Relaxed crystal structures

Y2GeI2 (P-3m1), relaxed in r2SCAN+D4:
{"group": "P-3m1", "cell": {"a": 4.225, "c": 10.699}, "sites": [["Ge", "1a", 0, 0, 0], ["Y", "2d", "1/3", "2/3", 0.145], ["I", "2d", "1/3", "2/3", 0.6679]]}

LiGeI3 (P3m1), relaxed in r2SCAN+D4:
{"group": "P3m1", "cell": {"a": 4.353, "c": 10.623}, "sites": [["I", "1b", "1/3", "2/3", 0], ["Ge", "1a", 0, 0, 0.1553], ["I", "1c", "2/3", "1/3", 0.3188], ["Li", "1c", "2/3", "1/3", 0.5997], ["I", "1a", 0, 0, 0.6741]]}

CuGeI3 (P3m1), relaxed in r2SCAN+D4:
{"group": "P3m1", "cell": {"a": 4.253, "c": 10.378}, "sites": [["I", "1b", "1/3", "2/3", 0], ["Ge", "1a", 0, 0, 0.1649], ["I", "1c", "2/3", "1/3", 0.337], ["Cu", "1c", "2/3", "1/3", 0.5974], ["I", "1a", 0, 0, 0.6676]]}

AgGeI3 (P3m1), relaxed in r2SCAN+D4:
{"group": "P3m1", "cell": {"a": 4.404, "c": 10.645}, "sites": [["I", "1b", "1/3", "2/3", 0], ["Ge", "1a", 0, 0, 0.1526], ["I", "1c", "2/3", "1/3", 0.3146], ["Ag", "1c", "2/3", "1/3", 0.5845], ["I", "1a", 0, 0, 0.6869]]}

ZnGe2I6 (Pm), relaxed in r2SCAN+D4:
{"group": "Pm", "cell": {"a": 7.434, "b": 4.214, "c": 10.501, "beta": 90.34}, "sites": [["I", "1a", 0.333, 0, 0], ["I", "1b", 0.8363, 0.5, -0.0011], ["Ge", "1a", 0.0052, 0, 0.1593], ["Ge", "1b", 0.4911, 0.5, 0.1672], ["I", "1a", 0.6721, 0, 0.3347], ["I", "1b", 0.1757, 0.5, 0.3286], ["Zn", "1a", 0.6953, 0, 0.619], ["I", "1a", 0.0213, 0, 0.6607], ["I", "1b", 0.4936, 0.5, 0.6609]]}

AlGe2I7 (P31m), relaxed in r2SCAN+D4:
{"group": "P31m", "cell": {"a": 7.388, "c": 10.324}, "sites": [["I", "3c", 0.6378, 0, 0], ["Ge", "2b", "1/3", "2/3", 0.1492], ["I", "3c", 0.3298, 0, 0.3705], ["Al", "1a", 0, 0, 0.4491], ["I", "1a", 0, 0, 0.6911]]}

LiGeI3 (R3m), relaxed in r2SCAN+D4:
{"group": "R3m", "cell": {"a": 4.328, "c": 31.54}, "sites": [["I", "3a", 0, 0, 0.6667], ["Ge", "3a", 0, 0, 0.0527], ["I", "3a", 0, 0, 0.4419], ["Li", "3a", 0, 0, 0.8639], ["I", "3a", 0, 0, 0.2242]]}

GeSbI (P3m1), relaxed in r2SCAN+D4:
{"group": "P3m1", "cell": {"a": 4.148, "c": 6.977}, "sites": [["Sb", "1a", 0, 0, 0], ["Ge", "1b", "1/3", "2/3", 0.1707], ["I", "1b", "1/3", "2/3", 0.5355]]}

CdGe2I6 (Pm), relaxed in r2SCAN+D4:
{"group": "Pm", "cell": {"a": 7.58, "b": 4.303, "c": 10.519, "beta": 90.48}, "sites": [["I", "1a", 0.333, 0, 0], ["I", "1b", 0.848, 0.5, -0.0029], ["Ge", "1a", 0.0089, 0, 0.1523], ["Ge", "1b", 0.4857, 0.5, 0.166], ["I", "1a", 0.6725, 0, 0.3254], ["I", "1b", 0.1834, 0.5, 0.3231], ["Cd", "1a", 0.7033, 0, 0.6228], ["I", "1a", 0.0487, 0, 0.6568], ["I", "1b", 0.4796, 0.5, 0.6691]]}

LiGeI3 (P3m1), relaxed in r2SCAN+rVV10:
{"group": "P3m1", "cell": {"a": 4.334, "c": 10.524}, "sites": [["I", "1b", "1/3", "2/3", 0], ["Ge", "1a", 0, 0, 0.157], ["I", "1c", "2/3", "1/3", 0.3225], ["Li", "1c", "2/3", "1/3", 0.6021], ["I", "1a", 0, 0, 0.6795]]}
